Relaxed structures from a DFT study of one Al atom on free-standing monolayer 1H-WS2 with two neighbouring S vacancies in the upper face

They can include metastable forms and reference structures, such as a clean host or a free molecule. Learned potentials proposed many of the starting structures, and made any amorphous part.

A slab (AlS52W27, net moment 1 μB), relaxed in r2SCAN+rVV10:
80
Lattice="14.2655 8.2362 0 -14.2655 8.2362 0 0 0 17" pbc="T T F"
S -0.78 1.332 6.732
S 0.821 15.07 6.655
S -2.385 4.088 6.837
S 0.814 4.167 6.769
S -10.31 6.883 6.824
S -0.795 6.881 6.845
S -11.865 9.59 6.791
S -0.771 12.332 6.792
S 2.374 12.341 6.804
S -2.413 15.07 6.754
S -5.536 4.104 6.897
S 3.979 4.1 6.875
S -3.971 6.848 6.888
S -7.14 6.859 6.894
S 2.402 6.876 6.86
S 5.565 6.859 6.893
S 8.722 6.861 6.877
S -8.729 9.609 6.892
S -5.562 9.593 6.894
S -2.382 9.603 6.863
S 0.805 9.607 6.851
S 3.985 9.609 6.876
S 7.164 9.606 6.896
S 10.354 9.621 6.87
S -7.138 12.341 6.89
S -3.983 12.329 6.853
S 5.565 12.35 6.874
W -0.741 15.925 8.23
W 0.755 2.319 8.258
W -11.999 7.743 8.296
W 0.793 13.334 8.303
W -2.24 2.276 8.386
W 3.927 2.27 8.431
W -3.938 5.009 8.446
W -0.778 5.019 8.376
W 2.377 5.028 8.405
W -8.75 7.777 8.439
W -2.373 7.776 8.429
W 0.802 7.78 8.413
W 3.972 7.782 8.443
W 10.361 7.756 8.405
W -3.96 10.518 8.434
W -0.778 10.532 8.404
W 2.377 10.536 8.413
W 5.561 10.526 8.446
W -5.539 13.262 8.436
W -2.356 13.269 8.362
W 3.931 13.284 8.388
W -7.131 5.029 8.452
W 5.548 5.024 8.454
W -5.554 7.765 8.458
W 7.155 7.775 8.455
W -7.144 10.515 8.459
W 8.761 10.513 8.453
S 2.191 1.291 9.944
S 0.767 4.066 9.92
S -10.444 6.874 9.93
S -0.744 12.431 9.916
S 2.321 12.432 9.928
S -2.267 15.09 9.907
S -5.527 4.106 10.013
S -2.294 4.069 9.973
S 3.933 4.101 9.994
S -3.944 6.848 10.005
S -0.779 6.842 9.965
S -7.161 6.858 10.014
S 2.372 6.852 9.984
S 5.555 6.862 10.012
S 8.772 6.864 9.993
S -8.761 9.598 10.01
S -5.543 9.604 10.013
S -2.355 9.62 9.985
S 0.797 9.618 9.975
S 3.957 9.626 9.997
S 7.162 9.609 10.014
S 10.439 9.589 9.962
S -7.125 12.353 10.014
S -3.92 12.367 9.973
S 5.512 12.373 9.987
Al -0.269 0.875 10.345

A slab (AlS52W27, net moment 1 μB), relaxed in r2SCAN+rVV10:
80
Lattice="14.2655 8.2362 0 -14.2655 8.2362 0 0 0 17" pbc="T T F"
S -0.801 1.401 6.659
S 2.373 1.403 6.807
S -2.397 4.114 6.815
S 0.806 4.102 6.828
S -10.293 6.863 6.836
S 10.299 9.626 6.817
S -0.803 12.34 6.838
S 2.389 12.336 6.835
S -2.387 15.088 6.776
S 0.774 15.097 6.765
S -5.555 4.121 6.878
S 3.969 4.114 6.897
S 7.132 4.116 6.91
S -7.135 6.87 6.895
S -3.971 6.868 6.889
S -0.796 6.869 6.869
S 2.382 6.854 6.891
S 5.55 6.856 6.907
S 8.715 6.861 6.883
S -8.724 9.617 6.9
S -5.552 9.614 6.911
S -2.384 9.61 6.893
S 0.791 9.603 6.884
S 3.967 9.596 6.894
S 7.134 9.605 6.889
S 5.552 12.348 6.883
S -3.96 12.356 6.896
W 13.459 7.869 8.238
W -2.312 2.247 8.312
W 0.712 2.22 8.315
W -11.939 7.786 8.332
W 3.928 2.277 8.444
W -7.135 5.034 8.448
W -3.957 5.017 8.43
W -0.796 4.997 8.389
W 2.365 5.008 8.44
W -8.74 7.778 8.444
W -2.377 7.772 8.448
W 0.789 7.767 8.444
W 10.35 7.797 8.393
W -0.79 10.534 8.44
W 2.374 10.529 8.439
W 8.738 10.525 8.432
W -2.342 13.308 8.416
W 0.79 13.285 8.356
W 3.941 13.278 8.416
W 5.544 5.027 8.471
W 8.729 5.042 8.459
W -5.55 7.776 8.464
W 3.959 7.771 8.464
W 7.145 7.781 8.458
W -7.141 10.524 8.473
W -3.956 10.531 8.465
W 5.551 10.522 8.453
S 2.227 1.319 9.949
S -2.331 4.024 9.937
S 0.732 4.006 9.938
S 12.018 6.969 9.939
S 10.415 9.612 9.941
S -5.535 4.11 10.002
S 3.934 4.097 10.018
S 7.141 4.124 10.031
S -3.952 6.839 10.011
S -0.793 6.816 9.987
S 2.36 6.838 10.013
S -10.392 6.875 9.962
S -7.154 6.861 10.015
S 5.554 6.866 10.027
S 8.774 6.891 9.996
S -8.755 9.6 10.017
S -5.545 9.61 10.03
S -2.364 9.61 10.015
S 0.791 9.608 10.003
S 3.956 9.616 10.014
S 7.158 9.616 10.012
S -3.922 12.391 10.005
S -0.76 12.416 9.979
S 2.346 12.401 9.973
S 5.527 12.367 9.998
Al 0.666 15.235 10.341

A slab (AlS52W27, net moment 1 μB), relaxed in r2SCAN+rVV10:
80
Lattice="14.2655 8.2362 0 -14.2655 8.2362 0 0 0 17" pbc="T T F"
S -0.801 1.418 6.655
S 0.767 15.135 6.733
S 2.375 1.405 6.793
S -2.388 4.126 6.803
S 0.81 4.106 6.824
S -10.247 6.864 6.77
S 11.847 6.853 6.753
S 10.297 9.644 6.792
S 5.565 12.348 6.845
S 2.351 12.368 6.836
S -5.54 4.134 6.85
S 3.961 4.113 6.892
S 7.122 4.124 6.89
S -7.107 6.883 6.86
S -3.948 6.888 6.876
S -0.785 6.885 6.873
S 2.373 6.864 6.893
S 5.53 6.863 6.893
S 8.689 6.863 6.853
S -8.722 9.636 6.875
S -5.54 9.63 6.893
S -2.361 9.641 6.895
S 0.79 9.631 6.896
S 3.948 9.614 6.888
S 7.128 9.612 6.863
S -3.96 12.364 6.877
S -0.753 12.398 6.869
W 13.424 7.873 8.229
W 0.71 2.214 8.297
W -2.318 2.26 8.302
W -11.877 7.733 8.26
W 3.933 2.271 8.431
W -7.124 5.045 8.413
W -3.949 5.031 8.413
W -0.792 5.003 8.387
W 2.364 5.011 8.439
W 8.719 5.049 8.435
W -8.719 7.785 8.405
W -5.537 7.79 8.442
W -2.366 7.794 8.445
W 7.132 7.789 8.434
W 10.316 7.802 8.361
W 5.551 10.534 8.429
W 8.735 10.537 8.404
W 2.372 10.562 8.445
W -2.365 13.336 8.404
W 3.961 13.294 8.376
W 0.855 13.399 8.385
W 5.538 5.033 8.459
W 0.792 7.787 8.452
W 3.951 7.785 8.458
W -7.138 10.533 8.453
W -3.952 10.55 8.454
W -0.778 10.572 8.452
S -2.335 4.034 9.927
S 0.734 3.995 9.93
S -10.357 6.871 9.922
S 11.937 6.968 9.907
S -12.047 9.494 9.944
S 10.397 9.617 9.916
S -5.534 4.122 9.975
S 3.935 4.092 10.01
S 7.139 4.13 10.013
S -0.791 6.827 9.986
S 2.362 6.846 10.014
S -7.142 6.869 9.984
S -3.947 6.854 9.996
S 5.549 6.875 10.012
S 8.753 6.899 9.973
S -8.744 9.596 9.995
S -5.542 9.62 10.012
S -2.36 9.638 10.013
S 0.795 9.638 10.013
S 3.962 9.637 10.005
S 7.156 9.627 9.985
S -3.932 12.406 9.993
S 5.539 12.381 9.965
S -0.738 12.487 9.961
S 2.38 12.455 9.972
Al 0.621 15.806 10.345

A slab (AlS52W27, net moment 1 μB), relaxed in r2SCAN+rVV10:
80
Lattice="14.2655 8.2362 0 -14.2655 8.2362 0 0 0 17" pbc="T T F"
Al 13.456 7.786 5.936
S -0.812 1.403 7.685
S 0.793 15.095 7.685
S 2.409 1.408 7.78
S 0.796 4.13 7.837
S -10.305 6.887 7.836
S 11.854 6.862 7.772
S 10.268 9.64 7.847
S -0.797 12.335 7.848
S -5.575 4.13 7.917
S -2.414 4.117 7.855
S 3.963 4.129 7.923
S 7.12 4.128 7.945
S -7.147 6.879 7.925
S -3.985 6.873 7.93
S -0.812 6.874 7.908
S 2.368 6.87 7.926
S 5.532 6.87 7.947
S 8.694 6.874 7.916
S -8.723 9.63 7.923
S -5.564 9.618 7.947
S -2.397 9.612 7.928
S 0.774 9.606 7.917
S 3.944 9.611 7.93
S 7.11 9.617 7.928
S 2.343 12.349 7.855
S -3.981 12.355 7.916
S 5.532 12.359 7.907
W 13.481 7.802 9.235
W -2.341 2.226 9.342
W 0.757 2.208 9.288
W -11.988 7.813 9.288
W 0.742 13.359 9.343
W -0.809 4.994 9.418
W 10.34 7.814 9.418
W -2.344 13.311 9.418
W 3.906 13.301 9.418
W 3.917 2.279 9.458
W -7.16 5.045 9.481
W -3.973 5.02 9.468
W 2.353 5.016 9.461
W 5.531 5.037 9.506
W 8.722 5.053 9.488
W -8.76 7.792 9.461
W -5.567 7.782 9.502
W -2.39 7.778 9.487
W 0.774 7.775 9.481
W 3.941 7.786 9.502
W 7.128 7.793 9.496
W -7.153 10.533 9.506
W -3.967 10.539 9.496
W -0.801 10.545 9.47
W 2.346 10.548 9.468
W 5.525 10.54 9.487
W 8.716 10.532 9.469
S 2.183 1.278 10.946
S 0.731 3.977 10.94
S -10.47 6.906 10.941
S 12.064 6.983 10.931
S -2.342 4.011 10.965
S -5.558 4.119 11.037
S 3.913 4.094 11.042
S -3.967 6.844 11.05
S -0.805 6.812 11.02
S 2.344 6.84 11.046
S -7.185 6.872 11.046
S 8.772 6.902 11.026
S -8.778 9.605 11.042
S -2.374 9.625 11.049
S 0.773 9.626 11.038
S 3.928 9.641 11.05
S 7.133 9.63 11.049
S 10.402 9.608 10.98
S -3.917 12.408 11.026
S 5.482 12.395 11.02
S -0.759 12.467 10.98
S 2.288 12.465 10.965
S 7.132 4.135 11.062
S 5.537 6.876 11.064
S -5.557 9.619 11.064

A slab (AlS52W27, net moment 1 μB), relaxed in r2SCAN+rVV10:
80
Lattice="14.2655 8.2362 0 -14.2655 8.2362 0 0 0 17" pbc="T T F"
Al -13.526 8.654 5.889
S -0.808 1.369 7.735
S 0.782 15.087 7.736
S 11.889 6.863 7.829
S -11.855 9.626 7.825
S -2.401 4.107 7.905
S 0.805 4.125 7.877
S -10.288 6.868 7.875
S 10.293 9.624 7.908
S -0.783 12.337 7.909
S 2.358 12.337 7.904
S -5.556 4.117 7.967
S 3.98 4.119 7.968
S 7.138 4.119 7.992
S -7.13 6.868 7.971
S -3.969 6.866 7.977
S -0.798 6.869 7.954
S 2.384 6.86 7.972
S 5.552 6.861 7.994
S 8.718 6.863 7.968
S -8.706 9.62 7.968
S -5.546 9.612 7.994
S -2.38 9.61 7.978
S 0.79 9.6 7.966
S 3.963 9.6 7.977
S 7.134 9.604 7.978
S 5.552 12.344 7.954
S -3.961 12.353 7.968
W 0.754 2.212 9.33
W -11.97 7.779 9.33
W 13.484 7.785 9.29
W -2.318 2.225 9.402
W 0.77 13.351 9.403
W -7.142 5.035 9.527
W -3.957 5.014 9.516
W -0.795 4.989 9.464
W 2.367 5.003 9.505
W 8.737 5.043 9.54
W -8.747 7.782 9.505
W -5.552 7.774 9.548
W -2.375 7.772 9.535
W 0.79 7.767 9.527
W 3.958 7.774 9.548
W 7.148 7.781 9.546
W 10.363 7.795 9.473
W -10.332 10.505 9.505
W -3.951 10.534 9.546
W -0.783 10.54 9.521
W 2.365 10.536 9.516
W 5.545 10.527 9.535
W 8.737 10.522 9.522
W -2.332 13.312 9.473
W 3.925 13.286 9.464
W 5.546 5.026 9.551
W -7.137 10.524 9.551
S -2.327 4.011 11.017
S 0.744 3.97 10.986
S -10.453 6.892 10.986
S 12.08 6.973 10.996
S -12.075 9.498 10.981
S 10.421 9.6 11.035
S 2.312 12.449 11.017
S -0.739 12.459 11.034
S -5.541 4.112 11.087
S 3.927 4.081 11.087
S -3.952 6.838 11.097
S -0.79 6.807 11.067
S 2.36 6.827 11.091
S -7.171 6.864 11.091
S 5.553 6.864 11.111
S 8.787 6.889 11.079
S -8.766 9.594 11.087
S -5.543 9.611 11.111
S -2.358 9.619 11.098
S 0.792 9.615 11.086
S 3.947 9.628 11.097
S 7.152 9.618 11.098
S -7.121 12.359 11.111
S -3.904 12.399 11.078
S 5.501 12.382 11.067

A slab (AlS52W27, net moment 1 μB), relaxed in r2SCAN+rVV10:
80
Lattice="14.2655 8.2362 0 -14.2655 8.2362 0 0 0 17" pbc="T T F"
S 1.064 14.914 6.651
S 11.693 6.767 6.909
S -0.785 12.234 7.008
S 2.463 12.23 7.02
S -2.41 4.223 7.08
S 0.801 4.189 7.082
S -10.256 6.863 7.104
S -11.869 9.572 7.095
S 0.814 9.558 7.133
S 10.253 9.618 7.133
S -4.004 12.301 7.143
S -5.564 4.124 7.191
S 3.975 4.086 7.214
S 5.564 6.829 7.228
S 8.689 6.85 7.196
S -7.148 6.872 7.204
S -4.003 6.899 7.185
S -0.799 6.887 7.158
S 2.41 6.857 7.178
S -8.735 9.613 7.222
S -5.585 9.606 7.216
S -2.408 9.585 7.158
S 4.007 9.554 7.176
S 7.143 9.586 7.207
S -7.142 12.335 7.231
S 5.591 12.317 7.154
S -0.84 1.316 7.305
Al -0.632 15.373 7.924
W -11.977 7.651 8.545
W 0.875 13.211 8.461
W 0.837 2.337 8.6
W -2.453 2.408 8.637
W -2.318 13.216 8.586
W 3.955 13.243 8.647
W -0.804 5.04 8.685
W 2.375 5.029 8.73
W -3.981 5.068 8.729
W -2.388 7.784 8.736
W 0.805 7.766 8.723
W 10.325 7.79 8.689
W -3.965 10.515 8.747
W -0.774 10.499 8.669
W 2.398 10.493 8.69
W 5.554 10.507 8.75
W -7.147 5.031 8.751
W 5.543 5.006 8.795
W -8.759 7.766 8.752
W -5.573 7.784 8.777
W 3.974 7.759 8.769
W 7.148 7.764 8.784
W -10.36 10.474 8.755
W -7.152 10.512 8.796
W 8.724 10.526 8.756
W -5.523 13.262 8.757
W -0.891 0.683 9.636
S -0.679 12.422 10.131
S -2.153 15.162 10.089
S 0.756 4.066 10.241
S -10.465 6.818 10.211
S -12.117 9.402 10.241
S 2.335 12.401 10.176
S -5.549 4.132 10.309
S -2.366 4.136 10.268
S 3.913 4.073 10.325
S 2.366 6.845 10.311
S 5.555 6.848 10.349
S -7.181 6.855 10.327
S -3.965 6.875 10.318
S -0.789 6.851 10.275
S 8.791 6.866 10.306
S -8.784 9.579 10.337
S -5.543 9.613 10.342
S -2.344 9.626 10.285
S 0.799 9.612 10.262
S 3.952 9.613 10.306
S 7.145 9.612 10.331
S 10.376 9.602 10.299
S -7.111 12.35 10.347
S -3.865 12.382 10.262
S 5.503 12.361 10.281
